Relaxed point defects in V3SiC2 (P63/mmc)

Each is one defect in a periodic cell, named by the atoms that it adds and removes. Nearby atoms may have rearranged, and its site needn't be the most stable one. Unless it was free, the lattice is the bulk crystal's, which may come from another functional.

H in place of one C atom (C35HSi18V54, net moment 0.4 μB), relaxed in r2SCAN:
108
Lattice="-8.7641 0 0 4.382 -7.5899 0 0 0 16.9503" pbc="T T T"
C -2.914 -6.748 1.219
C 0.002 -6.74 1.222
C 2.919 -6.748 1.219
C -4.38 -4.21 1.219
C -1.462 -4.218 1.222
C 1.467 -4.218 1.222
C -5.845 -1.688 1.222
C -2.915 -1.688 1.222
C 0.002 -1.681 1.222
V -4.38 -5.902 2.277
V -1.458 -5.902 2.307
V 1.463 -5.902 2.307
V -5.84 -3.372 2.307
V -2.919 -3.372 2.307
V 0.002 -3.372 2.287
V -7.301 -0.842 2.307
V -4.38 -0.842 2.283
V -1.458 -0.842 2.307
Si -4.38 -7.541 4.242
Si -5.799 -5.083 4.242
Si -2.961 -5.083 4.242
Si 0.002 -5.02 4.242
Si -4.38 -2.491 4.24
Si -1.425 -2.548 4.242
Si 1.43 -2.548 4.242
Si -5.808 -0.017 4.24
Si -2.952 -0.017 4.24
V -4.38 -5.902 6.226
V -1.457 -5.911 6.158
V 1.461 -5.911 6.158
V -5.833 -3.366 6.158
V -2.926 -3.366 6.158
V 0.002 -3.372 6.195
V -7.292 -0.839 6.158
V -4.38 -0.842 6.198
V -1.467 -0.839 6.158
C -2.92 -6.745 7.268
C 0.002 -6.742 7.254
C 2.924 -6.745 7.268
C -4.38 -4.216 7.268
C -1.477 -4.226 7.268
C 1.481 -4.226 7.268
C -5.843 -1.687 7.254
C -2.916 -1.687 7.254
C 0.002 -1.664 7.268
V -2.873 -5.032 8.442
V 2.877 -5.032 8.442
V 0.002 -0.052 8.442
V -1.476 -7.579 8.481
V 1.48 -7.579 8.481
V 0.002 -5.068 8.484
V -7.293 -2.524 8.484
V -4.38 -2.549 8.481
V -1.466 -2.524 8.484
C -1.469 -5.904 9.699
C 1.473 -5.904 9.699
C -5.833 -3.38 9.699
C -2.926 -3.38 9.699
C 0.002 -3.372 9.704
C -7.304 -0.832 9.699
C -4.38 -0.842 9.696
C -1.455 -0.832 9.699
H -4.38 -5.902 9.86
V -2.885 -6.765 10.821
V 0.002 -6.755 10.776
V 2.89 -6.765 10.821
V -4.38 -4.176 10.821
V -1.469 -4.221 10.77
V 1.474 -4.221 10.77
V -5.832 -1.681 10.776
V -2.927 -1.681 10.776
V 0.002 -1.673 10.77
Si -4.38 -7.584 12.711
Si -5.837 -5.061 12.711
Si -2.923 -5.061 12.711
Si 0.002 -5.066 12.708
Si -7.295 -2.525 12.708
Si -4.38 -2.524 12.695
Si -1.465 -2.525 12.708
Si -5.836 -0.001 12.695
Si -2.923 -0.001 12.695
V -2.919 -6.745 14.639
V 0.002 -6.747 14.645
V 2.924 -6.745 14.639
V -4.38 -4.215 14.639
V -1.459 -4.216 14.647
V 1.464 -4.216 14.647
V -5.839 -1.685 14.645
V -2.92 -1.685 14.645
V 0.002 -1.685 14.647
C -4.38 -5.902 15.716
C -1.459 -5.902 15.721
C 1.464 -5.902 15.721
C -5.84 -3.372 15.721
C -2.919 -3.372 15.721
C 0.002 -3.372 15.722
C -7.301 -0.842 15.721
C -4.38 -0.842 15.717
C -1.458 -0.842 15.721
V -1.461 -7.587 16.946
V 1.465 -7.587 16.946
V -5.841 -5.058 16.944
V -2.918 -5.058 16.944
V 0.002 -5.06 16.947
V -7.3 -2.528 16.947
V -4.38 -2.531 16.946
V -1.46 -2.528 16.947
V -8.762 0 16.944

B in place of one C atom (BC35Si18V54, net moment 0.4 μB), relaxed in r2SCAN:
108
Lattice="-8.7641 0 0 4.382 -7.5899 0 0 0 16.9503" pbc="T T T"
V -1.465 -7.588 -0.001
V 1.465 -7.588 -0.001
V 0 -5.061 0.002
V -7.303 -2.53 0.002
V -4.382 -2.534 -0.001
V -1.461 -2.53 0.002
C -2.919 -6.748 1.22
C 0 -6.743 1.225
C 2.919 -6.748 1.22
C -4.382 -4.214 1.22
C -1.464 -4.219 1.223
C 1.464 -4.219 1.223
C -5.846 -1.689 1.225
C -2.918 -1.689 1.225
C 0 -1.683 1.223
V -4.382 -5.903 2.28
V -1.462 -5.903 2.304
V 1.462 -5.903 2.304
V -5.842 -3.374 2.304
V -2.922 -3.374 2.304
V 0 -3.373 2.291
V -7.304 -0.842 2.304
V -4.382 -0.843 2.287
V -1.46 -0.842 2.304
Si -4.382 -7.554 4.237
Si -5.811 -5.078 4.237
Si -2.953 -5.078 4.237
Si 0 -5.037 4.236
Si -4.382 -2.502 4.236
Si -1.441 -2.541 4.236
Si 1.441 -2.541 4.236
Si -5.818 -0.014 4.236
Si -2.946 -0.014 4.236
V -4.382 -5.903 6.2
V -1.46 -5.906 6.164
V 1.46 -5.906 6.164
V -5.841 -3.372 6.164
V -2.923 -3.372 6.164
V 0 -3.373 6.178
V -7.301 -0.842 6.164
V -4.382 -0.843 6.188
V -1.463 -0.842 6.164
C 0 -6.744 7.249
C -1.463 -4.218 7.248
C 1.463 -4.218 7.248
C -5.845 -1.688 7.249
C -2.919 -1.688 7.249
C 0 -1.684 7.248
C -2.917 -6.749 7.254
C 2.917 -6.749 7.254
C -4.382 -4.212 7.254
V -1.466 -7.587 8.474
V 1.466 -7.587 8.474
V 0 -5.064 8.473
V -2.9 -5.048 8.465
V 2.9 -5.048 8.465
V -7.3 -2.528 8.473
V -4.382 -2.536 8.474
V -1.464 -2.528 8.473
V 0 -0.025 8.465
B -4.382 -5.903 9.722
C -1.46 -5.905 9.7
C 1.46 -5.905 9.7
C -5.842 -3.372 9.7
C -2.923 -3.372 9.7
C 0 -3.373 9.698
C -7.301 -0.843 9.7
C -4.382 -0.843 9.696
C -1.463 -0.843 9.7
V -2.879 -6.771 10.821
V 0 -6.751 10.772
V 2.879 -6.771 10.821
V -4.382 -4.168 10.821
V -1.46 -4.216 10.77
V 1.46 -4.216 10.77
V -5.839 -1.684 10.772
V -2.926 -1.684 10.772
V 0 -1.688 10.77
Si 0 -5.063 12.715
Si -2.898 -5.046 12.715
Si 2.898 -5.046 12.715
Si -7.3 -2.528 12.715
Si -4.382 -2.495 12.716
Si -1.464 -2.528 12.715
Si -5.812 -0.018 12.716
Si -2.952 -0.018 12.716
Si 0 -0.027 12.715
V -2.918 -6.748 14.635
V 2.918 -6.748 14.635
V -4.382 -4.213 14.635
V 0 -6.747 14.659
V -1.459 -4.216 14.656
V 1.459 -4.216 14.656
V -5.842 -1.686 14.659
V -2.922 -1.686 14.659
V 0 -1.688 14.656
C -4.382 -5.903 15.71
C -1.463 -5.904 15.725
C 1.463 -5.904 15.725
C -5.841 -3.375 15.725
C -2.923 -3.375 15.725
C 0 -3.373 15.729
C -7.304 -0.841 15.725
C -4.382 -0.843 15.729
C -1.46 -0.841 15.725
V -2.922 -5.06 16.943
V 2.922 -5.06 16.943
V 0 0 16.943
